Relaxed structures from a DFT study of the hcp Ru(0001) / 7.1 C atoms per nm² / fcc Rh(111) junction

They can include metastable forms and reference structures, such as a clean host or a free molecule. Learned potentials proposed many of the starting structures, and made any amorphous part.

The stack (C4Rh45Ru45), relaxed in r2SCAN under constraints:
94
Lattice="8.0875 0 0 -4.0438 7.004 0 0 0 33" pbc="T T F"
Ru 0 1.556 6.5
Ru 2.696 1.556 6.5
Ru 5.392 1.556 6.5
Ru -1.348 3.891 6.5
Ru 1.348 3.891 6.5
Ru 4.044 3.891 6.5
Ru -2.696 6.226 6.5
Ru 0 6.226 6.5
Ru 2.696 6.226 6.5
Ru 0 0 8.635
Ru 2.696 0 8.635
Ru 5.392 0 8.635
Ru -1.348 2.335 8.635
Ru 1.348 2.335 8.635
Ru 4.044 2.335 8.635
Ru -2.696 4.669 8.635
Ru 0 4.669 8.635
Ru 2.696 4.669 8.635
Ru 0.001 1.556 10.756
Ru 2.694 1.559 10.754
Ru 5.392 1.554 10.758
Ru -1.346 3.893 10.757
Ru 1.347 3.891 10.759
Ru 4.046 3.889 10.757
Ru -2.699 6.226 10.754
Ru 0.001 6.225 10.757
Ru 2.696 6.227 10.76
Ru 2.693 0 12.868
Ru 8.084 0.001 12.933
Ru -1.347 2.333 12.873
Ru 1.344 2.337 12.933
Ru 4.048 2.33 12.923
Ru -2.691 4.667 12.923
Ru 0.003 4.668 12.931
Ru 2.699 4.666 12.872
Ru 1.349 7.002 12.931
Ru 0.048 1.528 15.038
Ru 5.34 1.516 15.037
Ru 2.691 1.629 15.018
Ru 4.133 3.839 15.021
Ru 1.295 3.863 15.041
Ru -1.339 3.953 15.036
Ru -2.764 6.191 15.019
Ru 0.048 6.197 15.018
Ru 2.694 6.283 15.041
C 2.651 0.025 16.196
C 2.778 4.622 16.206
C 6.725 2.342 16.265
Rh 4.049 0.838 17.441
Rh -1.396 5.414 17.442
Rh 1.345 5.45 17.426
Rh 1.293 0.811 17.465
Rh 6.754 0.75 17.478
Rh 0.032 3.116 17.477
Rh 2.69 3.081 17.492
Rh 5.355 3.135 17.504
Rh 4.07 5.47 17.49
C -0.03 6.245 18.727
Rh 1.343 2.353 19.725
Rh 4.028 7.001 19.724
Rh 5.453 0.047 19.809
Rh 2.607 0.053 19.822
Rh 6.722 2.348 19.761
Rh 4.035 2.376 19.753
Rh -0.009 4.596 19.809
Rh 2.715 4.66 19.786
Rh 5.353 4.659 19.754
Rh -0.006 1.558 21.957
Rh 2.69 1.567 21.978
Rh 5.377 1.562 21.976
Rh -1.363 3.901 21.976
Rh 1.346 3.895 21.977
Rh 4.039 3.891 21.98
Rh -2.71 6.223 21.979
Rh -0.009 6.23 22.012
Rh 2.69 6.225 21.977
Rh 1.339 0.785 24.139
Rh 4.035 0.785 24.139
Rh 6.731 0.785 24.139
Rh -0.009 3.12 24.139
Rh 2.687 3.12 24.139
Rh 5.383 3.12 24.139
Rh -1.357 5.454 24.139
Rh 1.339 5.454 24.139
Rh 4.035 5.454 24.139
Rh 2.687 0.007 26.329
Rh 5.383 0.007 26.329
Rh 8.079 0.007 26.329
Rh 1.339 2.342 26.329
Rh 4.035 2.342 26.329
Rh 6.731 2.342 26.329
Rh -0.009 4.676 26.329
Rh 2.687 4.676 26.329
Rh 5.383 4.676 26.329

The stack (C4Rh45Ru45), relaxed in r2SCAN under constraints:
94
Lattice="8.0875 0 0 -4.0438 7.004 0 0 0 33" pbc="T T F"
Ru 0 1.556 6.5
Ru 2.696 1.556 6.5
Ru 5.392 1.556 6.5
Ru -1.348 3.891 6.5
Ru 1.348 3.891 6.5
Ru 4.044 3.891 6.5
Ru -2.696 6.226 6.5
Ru 0 6.226 6.5
Ru 2.696 6.226 6.5
Ru 0 0 8.635
Ru 2.696 0 8.635
Ru 5.392 0 8.635
Ru -1.348 2.335 8.635
Ru 1.348 2.335 8.635
Ru 4.044 2.335 8.635
Ru -2.696 4.669 8.635
Ru 0 4.669 8.635
Ru 2.696 4.669 8.635
Ru 0.003 1.557 10.747
Ru 2.695 1.559 10.746
Ru 1.346 3.889 10.747
Ru 5.391 1.559 10.756
Ru -1.346 3.894 10.759
Ru 4.044 3.889 10.76
Ru -2.699 6.227 10.759
Ru -0.001 6.225 10.756
Ru 2.697 6.226 10.755
Ru -0.003 0.007 12.93
Ru 2.695 0.004 12.879
Ru -1.343 2.333 12.879
Ru 1.347 2.335 12.929
Ru 4.039 2.328 12.929
Ru -2.696 4.67 12.914
Ru 0.008 4.668 12.93
Ru 2.693 4.665 12.879
Ru 1.348 7.003 12.901
Ru 0.062 1.547 15.042
Ru 2.673 1.614 15.041
Ru 5.368 1.591 15.032
Ru 1.308 3.842 15.042
Ru 4.103 3.852 15.027
Ru -1.344 3.96 15.027
Ru -2.758 6.193 15.027
Ru -0.019 6.186 15.033
Ru 2.74 6.227 15.033
C 2.605 0.002 16.283
C 5.392 0 16.289
C -1.303 2.413 16.282
C 2.741 4.591 16.282
Rh 1.302 0.803 17.527
Rh 4.024 0.811 17.545
Rh 6.778 0.78 17.546
Rh 0.044 3.14 17.527
Rh 2.697 3.062 17.527
Rh 5.363 3.148 17.507
Rh -1.363 5.407 17.508
Rh 1.33 5.414 17.546
Rh 4.088 5.455 17.507
Rh -2.696 4.67 19.74
Rh 5.392 0.001 19.794
Rh 1.348 2.336 19.754
Rh 4.05 2.337 19.756
Rh 6.736 2.336 19.785
Rh -0.005 4.675 19.756
Rh 2.698 4.674 19.785
Rh -1.347 7.002 19.785
Rh 4.043 6.998 19.755
Rh 0.003 1.555 21.957
Rh 2.695 1.558 21.956
Rh 5.389 1.558 21.964
Rh -1.348 3.893 21.957
Rh 1.346 3.888 21.957
Rh 4.046 3.889 21.957
Rh -2.698 6.223 21.957
Rh -0.001 6.221 21.964
Rh 2.699 6.226 21.963
Rh 1.348 0.781 24.123
Rh 4.044 0.781 24.123
Rh 6.74 0.781 24.123
Rh 0 3.116 24.123
Rh 2.696 3.116 24.123
Rh 5.392 3.116 24.123
Rh -1.348 5.45 24.123
Rh 1.348 5.45 24.123
Rh 4.044 5.45 24.123
Rh 0 0.003 26.314
Rh 2.696 0.003 26.314
Rh 5.392 0.003 26.314
Rh -1.348 2.337 26.314
Rh 1.348 2.337 26.314
Rh 4.044 2.337 26.314
Rh -2.696 4.672 26.314
Rh 0 4.672 26.314
Rh 2.696 4.672 26.314

The stack (C4Rh45Ru45), relaxed in r2SCAN under constraints:
94
Lattice="8.0875 0 0 -4.0438 7.004 0 0 0 33" pbc="T T F"
Ru 0 1.556 6.5
Ru 2.696 1.556 6.5
Ru 5.392 1.556 6.5
Ru -1.348 3.891 6.5
Ru 1.348 3.891 6.5
Ru 4.044 3.891 6.5
Ru -2.696 6.226 6.5
Ru 0 6.226 6.5
Ru 2.696 6.226 6.5
Ru 0 0 8.635
Ru 2.696 0 8.635
Ru 5.392 0 8.635
Ru -1.348 2.335 8.635
Ru 1.348 2.335 8.635
Ru 4.044 2.335 8.635
Ru -2.696 4.669 8.635
Ru 0 4.669 8.635
Ru 2.696 4.669 8.635
Ru -2.696 6.226 10.729
Ru -0.001 1.554 10.759
Ru 2.697 1.554 10.759
Ru 5.392 1.557 10.781
Ru -1.35 3.893 10.758
Ru 1.348 3.892 10.756
Ru 4.046 3.893 10.758
Ru -0.002 6.229 10.759
Ru 2.698 6.229 10.759
Ru -1.347 2.337 12.912
Ru 1.348 2.335 12.889
Ru 4.043 2.337 12.912
Ru -2.696 4.682 12.92
Ru 0 4.67 12.888
Ru 2.696 4.67 12.888
Ru -4.034 6.999 12.921
Ru -1.358 6.999 12.921
Ru 1.348 7.003 12.911
Ru -0.065 1.501 15.021
Ru 2.762 1.501 15.021
Ru -1.43 3.866 15.021
Ru 1.348 3.893 15.021
Ru 4.126 3.866 15.021
Ru -2.696 6.228 15.034
Ru -0.017 6.311 15.02
Ru 2.713 6.311 15.02
Ru 5.392 1.557 15.073
C 1.348 2.216 16.248
C -0.104 4.733 16.249
C 2.801 4.733 16.249
Rh 4.012 0.763 17.345
Rh 6.771 0.763 17.345
Rh 5.392 3.151 17.346
Rh 1.348 0.714 17.51
Rh -0.027 3.1 17.493
Rh 2.723 3.1 17.493
Rh -1.407 5.485 17.509
Rh 1.348 5.481 17.495
Rh 4.103 5.485 17.509
C 5.392 1.557 18.577
Rh -2.695 4.696 19.741
Rh -4.025 6.998 19.742
Rh -1.366 6.998 19.742
Rh 1.348 2.337 19.767
Rh -1.293 2.371 19.769
Rh 3.99 2.371 19.769
Rh -0.003 4.675 19.766
Rh 2.699 4.675 19.766
Rh 1.348 6.944 19.769
Rh -0.003 1.552 21.958
Rh 2.699 1.552 21.958
Rh 5.392 1.56 21.982
Rh -1.355 3.894 21.958
Rh 1.348 3.895 21.956
Rh 4.051 3.894 21.958
Rh -2.696 6.228 21.958
Rh -0.005 6.235 21.959
Rh 2.701 6.235 21.959
Rh 1.348 0.785 24.119
Rh 4.044 0.785 24.119
Rh 6.74 0.785 24.119
Rh 0 3.12 24.119
Rh 2.696 3.12 24.119
Rh 5.392 3.12 24.119
Rh -1.348 5.454 24.119
Rh 1.348 5.454 24.119
Rh 4.044 5.454 24.119
Rh 0 0.007 26.31
Rh 2.696 0.007 26.31
Rh 5.392 0.007 26.31
Rh -1.348 2.341 26.31
Rh 1.348 2.341 26.31
Rh 4.044 2.341 26.31
Rh -2.696 4.676 26.31
Rh 0 4.676 26.31
Rh 2.696 4.676 26.31

The stack (C4Rh45Ru45), relaxed in r2SCAN under constraints:
94
Lattice="8.0875 0 0 -4.0438 7.004 0 0 0 33" pbc="T T F"
Ru 0 1.556 6.5
Ru 2.696 1.556 6.5
Ru 5.392 1.556 6.5
Ru -1.348 3.891 6.5
Ru 1.348 3.891 6.5
Ru 4.044 3.891 6.5
Ru -2.696 6.226 6.5
Ru 0 6.226 6.5
Ru 2.696 6.226 6.5
Ru 0 0 8.635
Ru 2.696 0 8.635
Ru 5.392 0 8.635
Ru -1.348 2.335 8.635
Ru 1.348 2.335 8.635
Ru 4.044 2.335 8.635
Ru -2.696 4.669 8.635
Ru 0 4.669 8.635
Ru 2.696 4.669 8.635
Ru 0.001 1.555 10.75
Ru 1.349 3.889 10.743
Ru -0.001 6.224 10.748
Ru 2.692 1.553 10.759
Ru 5.395 1.556 10.762
Ru -1.347 3.89 10.753
Ru 4.043 3.895 10.768
Ru -2.695 6.228 10.771
Ru 2.7 6.224 10.76
Ru 0.007 0.006 12.917
Ru -1.336 2.33 12.922
Ru 1.341 2.33 12.922
Ru 4.042 2.33 12.871
Ru -2.691 4.675 12.912
Ru 0.001 4.665 12.884
Ru 2.689 4.669 12.924
Ru -1.348 7 12.925
Ru 1.35 6.998 12.893
Ru 2.601 1.506 15.02
Ru 5.444 1.566 15.007
Ru 1.381 3.838 15.021
Ru -1.398 3.852 15.01
Ru 4.044 3.967 15.009
Ru -0.038 6.22 15.024
Ru 2.782 6.187 15.027
Ru 0.036 1.541 15.071
Ru -2.706 6.237 15.095
C 3.993 2.347 16.186
C -0.041 4.583 16.264
C 1.435 6.987 16.264
Rh 1.334 0.753 17.372
Rh 2.634 3.098 17.441
Rh 5.446 3.11 17.421
Rh 4.068 5.506 17.356
Rh 4.003 0.751 17.492
Rh 6.812 0.793 17.49
Rh 0.006 3.029 17.487
Rh 1.361 5.42 17.518
Rh -1.398 5.482 17.454
C 4.047 3.953 18.657
Rh 0.006 0.037 19.723
Rh 2.691 0.016 19.713
Rh -1.323 2.325 19.743
Rh 1.326 2.32 19.733
Rh 5.399 0.017 19.763
Rh 4.047 2.284 19.796
Rh -2.62 4.724 19.786
Rh 0.002 4.667 19.756
Rh 2.633 4.722 19.8
Rh 0.005 1.556 21.955
Rh 2.691 1.558 21.956
Rh 5.403 1.562 21.965
Rh -1.345 3.884 21.964
Rh 1.351 3.88 21.965
Rh 4.048 3.894 21.995
Rh -2.694 6.232 21.956
Rh 0 6.227 21.951
Rh 2.707 6.231 21.965
Rh 1.352 0.778 24.123
Rh 4.048 0.778 24.123
Rh 6.744 0.778 24.123
Rh 0.004 3.113 24.123
Rh 2.7 3.113 24.123
Rh 5.396 3.113 24.123
Rh -1.344 5.448 24.123
Rh 1.352 5.448 24.123
Rh 4.048 5.448 24.123
Rh 0.004 0 26.314
Rh 2.7 0 26.314
Rh 5.396 0 26.314
Rh -1.344 2.335 26.314
Rh 1.352 2.335 26.314
Rh 4.048 2.335 26.314
Rh -2.692 4.669 26.314
Rh 0.004 4.669 26.314
Rh 2.7 4.669 26.314

The stack (C4Rh45Ru45), relaxed in r2SCAN under constraints:
94
Lattice="8.0875 0 0 -4.0438 7.004 0 0 0 33" pbc="T T F"
Ru 0 1.556 6.5
Ru 2.696 1.556 6.5
Ru 5.392 1.556 6.5
Ru -1.348 3.891 6.5
Ru 1.348 3.891 6.5
Ru 4.044 3.891 6.5
Ru -2.696 6.226 6.5
Ru 0 6.226 6.5
Ru 2.696 6.226 6.5
Ru 0 0 8.635
Ru 2.696 0 8.635
Ru 5.392 0 8.635
Ru -1.348 2.335 8.635
Ru 1.348 2.335 8.635
Ru 4.044 2.335 8.635
Ru -2.696 4.669 8.635
Ru 0 4.669 8.635
Ru 2.696 4.669 8.635
Ru -0.001 1.555 10.743
Ru -2.695 6.228 10.748
Ru 2.696 1.556 10.756
Ru 5.393 1.562 10.772
Ru -1.349 3.893 10.756
Ru 1.35 3.891 10.753
Ru 4.044 3.895 10.767
Ru -0.001 6.228 10.764
Ru 2.699 6.224 10.761
Ru 2.689 0 12.925
Ru 5.395 0.001 12.877
Ru -1.345 2.341 12.922
Ru 1.344 2.332 12.887
Ru 4.04 2.343 12.912
Ru -2.696 4.681 12.908
Ru 0.002 4.67 12.896
Ru 2.696 4.67 12.927
Ru -4.038 7.002 12.92
Ru -0.066 1.494 15.013
Ru 2.746 1.522 15.016
Ru 5.384 1.649 15.028
Ru -1.433 3.871 15.022
Ru 1.387 3.89 15.023
Ru 4.061 3.914 15.049
Ru 2.78 6.187 15.036
Ru -0.038 6.259 15.023
Ru -2.726 6.204 15.055
C 1.315 2.219 16.206
C 5.463 0.072 16.263
C -0.057 4.661 16.259
Rh 4.089 5.493 17.34
Rh 2.759 3.104 17.387
Rh 5.459 3.091 17.358
Rh 1.372 0.706 17.48
Rh 4.041 0.789 17.479
Rh 6.803 0.795 17.528
Rh -0.005 3.082 17.528
Rh 1.395 5.447 17.504
Rh -1.37 5.486 17.479
C 4.15 3.94 18.635
Rh 0.045 0.037 19.745
Rh 2.745 0.022 19.726
Rh 5.44 0.01 19.77
Rh -1.281 2.327 19.758
Rh 1.371 2.331 19.777
Rh 4.096 2.282 19.775
Rh -2.567 4.725 19.791
Rh 0.058 4.669 19.771
Rh 2.696 4.711 19.783
Rh 0.047 1.561 21.973
Rh 2.741 1.566 21.965
Rh 5.442 1.57 21.966
Rh -1.299 3.891 21.974
Rh 1.4 3.892 21.97
Rh 4.093 3.899 21.995
Rh -2.65 6.238 21.967
Rh 0.044 6.234 21.959
Rh 2.751 6.232 21.963
Rh 1.396 0.789 24.13
Rh 4.092 0.789 24.13
Rh 6.788 0.789 24.13
Rh 0.048 3.124 24.13
Rh 2.744 3.124 24.13
Rh 5.44 3.124 24.13
Rh -1.3 5.458 24.13
Rh 1.396 5.458 24.13
Rh 4.092 5.458 24.13
Rh 0.048 0.011 26.32
Rh 2.744 0.011 26.32
Rh 5.44 0.011 26.32
Rh -1.3 2.346 26.32
Rh 1.396 2.346 26.32
Rh 4.092 2.346 26.32
Rh -2.648 4.68 26.32
Rh 0.048 4.68 26.32
Rh 2.744 4.68 26.32

The stack (C4Rh45Ru45), relaxed in r2SCAN under constraints:
94
Lattice="8.0875 0 0 -4.0438 7.004 0 0 0 33" pbc="T T F"
Ru 0 1.556 6.5
Ru 2.696 1.556 6.5
Ru 5.392 1.556 6.5
Ru -1.348 3.891 6.5
Ru 1.348 3.891 6.5
Ru 4.044 3.891 6.5
Ru -2.696 6.226 6.5
Ru 0 6.226 6.5
Ru 2.696 6.226 6.5
Ru 0 0 8.635
Ru 2.696 0 8.635
Ru 5.392 0 8.635
Ru -1.348 2.335 8.635
Ru 1.348 2.335 8.635
Ru 4.044 2.335 8.635
Ru -2.696 4.669 8.635
Ru 0 4.669 8.635
Ru 2.696 4.669 8.635
Ru -1.349 3.892 10.75
Ru -2.693 6.227 10.744
Ru 0.001 1.556 10.752
Ru 2.701 1.557 10.763
Ru 5.395 1.558 10.782
Ru 1.352 3.895 10.759
Ru 4.046 3.894 10.764
Ru 0.003 6.231 10.766
Ru 2.699 6.227 10.761
Ru 5.403 0.002 12.914
Ru -1.344 2.337 12.914
Ru 1.351 2.338 12.882
Ru 4.055 2.344 12.91
Ru -2.697 4.677 12.907
Ru 0 4.671 12.883
Ru 2.707 4.674 12.921
Ru -4.035 7.001 12.908
Ru -1.349 7 12.919
Ru -0.077 1.494 15.003
Ru 2.763 1.52 14.998
Ru -1.46 3.852 15.01
Ru 1.379 3.931 15
Ru -2.736 6.21 15.031
Ru 2.743 6.229 15.033
Ru -0.005 6.309 15.017
Ru 5.4 1.559 15.104
Ru 4.065 3.922 15.066
C 1.339 2.294 16.169
C -0.113 4.696 16.179
Rh 4.114 0.774 17.324
Rh 6.739 0.835 17.335
Rh 4.123 5.409 17.31
Rh 1.355 0.716 17.395
Rh 2.765 3.143 17.38
Rh 5.404 3.1 17.362
Rh 1.376 5.479 17.379
Rh -0.036 3.101 17.475
Rh -1.393 5.451 17.463
C 2.788 1.526 18.64
C 2.822 6.258 18.598
Rh -1.288 2.357 19.714
Rh -2.615 4.647 19.707
Rh 0.113 0.024 19.797
Rh 5.43 0.012 19.78
Rh 1.358 2.368 19.786
Rh 4.179 2.369 19.767
Rh 2.762 4.636 19.78
Rh 0.047 4.651 19.761
Rh -1.274 6.913 19.782
Rh 5.458 1.547 21.97
Rh 0.053 1.551 21.981
Rh 2.758 1.55 22
Rh -1.29 3.884 21.965
Rh 1.41 3.893 21.98
Rh 4.107 3.893 21.971
Rh -2.638 6.214 21.983
Rh 0.071 6.218 21.981
Rh 2.759 6.22 22.011
Rh 1.409 0.777 24.138
Rh 4.105 0.777 24.138
Rh 6.801 0.777 24.138
Rh 0.062 3.111 24.138
Rh 2.757 3.111 24.138
Rh 5.453 3.111 24.138
Rh -1.286 5.446 24.138
Rh 1.409 5.446 24.138
Rh 4.105 5.446 24.138
Rh -1.286 2.333 26.328
Rh 1.409 2.333 26.328
Rh 4.105 2.333 26.328
Rh -2.634 4.668 26.328
Rh 0.062 4.668 26.328
Rh 2.757 4.668 26.328
Rh -3.982 7.002 26.328
Rh -1.286 7.002 26.328
Rh 1.409 7.002 26.328

The stack (C4Rh45Ru45), relaxed in r2SCAN under constraints:
94
Lattice="8.0875 0 0 -4.0438 7.004 0 0 0 33" pbc="T T F"
Ru 0 1.556 6.5
Ru 2.696 1.556 6.5
Ru 5.392 1.556 6.5
Ru -1.348 3.891 6.5
Ru 1.348 3.891 6.5
Ru 4.044 3.891 6.5
Ru -2.696 6.226 6.5
Ru 0 6.226 6.5
Ru 2.696 6.226 6.5
Ru 0 0 8.635
Ru 2.696 0 8.635
Ru 5.392 0 8.635
Ru -1.348 2.335 8.635
Ru 1.348 2.335 8.635
Ru 4.044 2.335 8.635
Ru -2.696 4.669 8.635
Ru 0 4.669 8.635
Ru 2.696 4.669 8.635
Ru -1.347 3.892 10.74
Ru 4.042 3.893 10.75
Ru 0 6.225 10.75
Ru -0.004 1.556 10.771
Ru 2.696 1.554 10.762
Ru 5.393 1.555 10.758
Ru 1.348 3.896 10.759
Ru -2.696 6.227 10.753
Ru 2.693 6.225 10.772
Ru 1.346 2.338 12.877
Ru 4.045 2.336 12.896
Ru 6.734 2.338 12.918
Ru -0.002 4.673 12.92
Ru 2.691 4.673 12.923
Ru 5.391 4.667 12.886
Ru -1.34 6.995 12.924
Ru 1.345 6.997 12.917
Ru 4.035 6.999 12.916
Ru -0.08 1.514 15.021
Ru 2.693 1.506 15.003
Ru 5.461 1.502 15.025
Ru -1.296 3.887 15.014
Ru 4.019 3.926 15.011
Ru 1.329 3.986 15.026
Ru 0.035 6.2 15.047
Ru -2.694 6.286 15.001
Ru 2.664 6.233 15.101
C 4.087 2.297 16.242
C 1.269 2.367 16.224
C -2.662 4.735 16.245
Rh 1.305 0.744 17.436
Rh 4.126 0.72 17.447
Rh 6.758 0.733 17.41
Rh 1.403 5.45 17.36
Rh -0.003 3.123 17.536
Rh 5.467 3.083 17.529
Rh 2.698 3.158 17.493
Rh -1.249 5.407 17.462
Rh 3.986 5.473 17.452
C 2.692 0.019 18.703
Rh 2.687 6.245 19.724
Rh -0.043 1.579 19.771
Rh 2.693 1.648 19.834
Rh 5.424 1.576 19.789
Rh -1.352 3.878 19.824
Rh 1.336 3.91 19.757
Rh 4.051 3.899 19.78
Rh -2.768 6.199 19.826
Rh 0.066 6.198 19.826
Rh -0.01 0.021 21.979
Rh 2.692 0.013 22.023
Rh 5.389 0.02 21.996
Rh -1.353 2.35 21.993
Rh 1.334 2.348 21.989
Rh 4.049 2.347 21.99
Rh -2.7 4.684 22.009
Rh -0.006 4.682 22.003
Rh 2.689 4.685 21.96
Rh 1.344 0.789 24.154
Rh 4.039 0.789 24.154
Rh 6.735 0.789 24.154
Rh -0.004 3.123 24.154
Rh 2.691 3.123 24.154
Rh 5.387 3.123 24.154
Rh -1.352 5.458 24.154
Rh 1.343 5.458 24.154
Rh 4.039 5.458 24.154
Rh -0.004 1.567 26.344
Rh 2.691 1.567 26.344
Rh 5.387 1.567 26.344
Rh -1.352 3.901 26.344
Rh 1.344 3.901 26.344
Rh 4.039 3.901 26.344
Rh -2.7 6.236 26.344
Rh -0.004 6.236 26.344
Rh 2.691 6.236 26.344

The stack (C4Rh45Ru45), relaxed in r2SCAN under constraints:
94
Lattice="8.0875 0 0 -4.0438 7.004 0 0 0 33" pbc="T T F"
Ru 0 1.556 6.5
Ru 2.696 1.556 6.5
Ru 5.392 1.556 6.5
Ru -1.348 3.891 6.5
Ru 1.348 3.891 6.5
Ru 4.044 3.891 6.5
Ru -2.696 6.226 6.5
Ru 0 6.226 6.5
Ru 2.696 6.226 6.5
Ru 0 0 8.635
Ru 2.696 0 8.635
Ru 5.392 0 8.635
Ru -1.348 2.335 8.635
Ru 1.348 2.335 8.635
Ru 4.044 2.335 8.635
Ru -2.696 4.669 8.635
Ru 0 4.669 8.635
Ru 2.696 4.669 8.635
Ru 2.694 6.225 10.743
Ru 0.001 1.556 10.768
Ru 2.694 1.556 10.777
Ru 5.39 1.555 10.754
Ru -1.349 3.892 10.761
Ru 1.344 3.893 10.766
Ru 4.038 3.89 10.753
Ru -2.698 6.228 10.768
Ru 0 6.225 10.764
Ru 1.348 2.34 12.912
Ru 4.044 2.332 12.912
Ru 6.737 2.335 12.888
Ru 0 4.669 12.921
Ru 2.686 4.677 12.912
Ru 5.385 4.668 12.884
Ru -1.346 7.001 12.912
Ru 1.352 7 12.909
Ru 4.036 6.999 12.923
Ru 0.065 1.514 15.018
Ru 5.326 1.494 15.011
Ru 3.925 3.842 14.998
Ru -1.321 3.915 15.016
Ru 0.026 6.235 15.025
Ru 2.644 6.211 15.029
Ru -2.702 6.301 15.018
Ru 2.703 1.543 15.054
Ru 1.352 3.917 15.063
C 6.759 2.27 16.234
C 5.251 4.684 16.179
Rh 1.301 0.767 17.331
Rh 4.065 0.79 17.315
Rh 2.672 3.166 17.308
Rh 1.405 5.42 17.296
Rh 0.041 3.129 17.43
Rh -1.335 5.462 17.37
Rh 6.759 0.725 17.465
Rh 5.371 3.108 17.486
Rh 3.985 5.479 17.478
C 2.651 1.623 18.558
C 0.115 6.181 18.61
Rh 6.722 2.338 19.749
Rh 2.71 4.679 19.732
Rh 4.023 6.976 19.731
Rh 5.467 0.029 19.783
Rh 1.271 2.356 19.769
Rh 4.074 2.38 19.766
Rh -0.017 4.598 19.781
Rh 5.348 4.656 19.772
Rh -1.391 6.977 19.779
Rh -0.025 1.536 21.969
Rh 2.673 1.541 22
Rh 5.361 1.544 21.984
Rh -1.379 3.885 21.975
Rh 1.332 3.885 21.97
Rh 4.011 3.879 21.979
Rh -2.723 6.216 21.976
Rh -0.022 6.219 22.007
Rh 2.674 6.207 21.979
Rh 1.323 0.769 24.138
Rh 4.019 0.769 24.138
Rh 6.714 0.769 24.138
Rh -0.025 3.103 24.138
Rh 2.671 3.103 24.138
Rh 5.366 3.103 24.138
Rh -1.373 5.438 24.138
Rh 1.323 5.438 24.138
Rh 4.019 5.438 24.138
Rh 1.323 2.325 26.329
Rh 4.019 2.325 26.329
Rh 6.714 2.325 26.329
Rh -0.025 4.66 26.329
Rh 2.671 4.66 26.329
Rh 5.366 4.66 26.329
Rh -1.373 6.994 26.329
Rh 1.323 6.994 26.329
Rh 4.019 6.994 26.329

The stack (C4Rh45Ru45), relaxed in r2SCAN under constraints:
94
Lattice="8.0875 0 0 -4.0438 7.004 0 0 0 33" pbc="T T F"
Ru 0 1.556 6.5
Ru 2.696 1.556 6.5
Ru 5.392 1.556 6.5
Ru -1.348 3.891 6.5
Ru 1.348 3.891 6.5
Ru 4.044 3.891 6.5
Ru -2.696 6.226 6.5
Ru 0 6.226 6.5
Ru 2.696 6.226 6.5
Ru 0 0 8.635
Ru 2.696 0 8.635
Ru 5.392 0 8.635
Ru -1.348 2.335 8.635
Ru 1.348 2.335 8.635
Ru 4.044 2.335 8.635
Ru -2.696 4.669 8.635
Ru 0 4.669 8.635
Ru 2.696 4.669 8.635
Ru 0 1.558 10.745
Ru 5.391 1.558 10.741
Ru 2.695 6.226 10.745
Ru 2.695 1.563 10.762
Ru -1.346 3.892 10.752
Ru 1.345 3.893 10.753
Ru 4.039 3.89 10.762
Ru -2.7 6.23 10.766
Ru 0.001 6.225 10.753
Ru 2.695 0.005 12.879
Ru 5.39 0.002 12.893
Ru 8.078 0.007 12.922
Ru -1.349 2.336 12.892
Ru 1.344 2.346 12.913
Ru 4.044 2.336 12.927
Ru 0.003 4.669 12.927
Ru 2.685 4.669 12.913
Ru 5.388 4.669 12.879
Ru 0.062 1.547 15.022
Ru 5.375 1.567 15.029
Ru 2.68 1.651 15.035
Ru -1.311 3.909 15.024
Ru 3.954 3.859 15.036
Ru 0.003 6.188 15.025
Ru 2.736 6.179 15.021
Ru -2.748 6.256 15.021
Ru 1.371 3.879 15.082
C 2.656 0.078 16.28
C -1.266 2.336 16.281
C 5.307 4.667 16.28
C 1.39 6.936 16.281
Rh 2.688 3.12 17.398
Rh 1.323 0.815 17.529
Rh 4.046 0.813 17.541
Rh 6.79 0.751 17.548
Rh 0.086 3.135 17.493
Rh 5.365 3.096 17.542
Rh -1.321 5.434 17.53
Rh 1.374 5.366 17.493
Rh 4.003 5.454 17.529
Rh 1.37 2.332 19.729
Rh 4.049 2.333 19.747
Rh 0.011 4.666 19.744
Rh 2.711 4.657 19.729
Rh -1.335 2.334 19.777
Rh -2.68 4.666 19.784
Rh -4.022 6.994 19.752
Rh -1.335 6.996 19.784
Rh 1.358 6.998 19.776
Rh 0.014 1.551 21.947
Rh 2.708 1.555 21.946
Rh 1.36 3.885 21.938
Rh 4.051 3.883 21.947
Rh 2.708 6.217 21.946
Rh 5.402 1.552 21.952
Rh -1.332 3.885 21.952
Rh -2.688 6.222 21.955
Rh 0.014 6.216 21.952
Rh 1.359 0.777 24.112
Rh 4.055 0.777 24.112
Rh 6.75 0.777 24.112
Rh 0.011 3.111 24.112
Rh 2.707 3.111 24.112
Rh 5.402 3.111 24.112
Rh -1.337 5.446 24.112
Rh 1.359 5.446 24.112
Rh 4.055 5.446 24.112
Rh -1.337 2.333 26.303
Rh 1.359 2.333 26.303
Rh 4.055 2.333 26.303
Rh -2.685 4.668 26.303
Rh 0.011 4.668 26.303
Rh 2.707 4.668 26.303
Rh -4.033 7.002 26.303
Rh -1.337 7.002 26.303
Rh 1.359 7.002 26.303
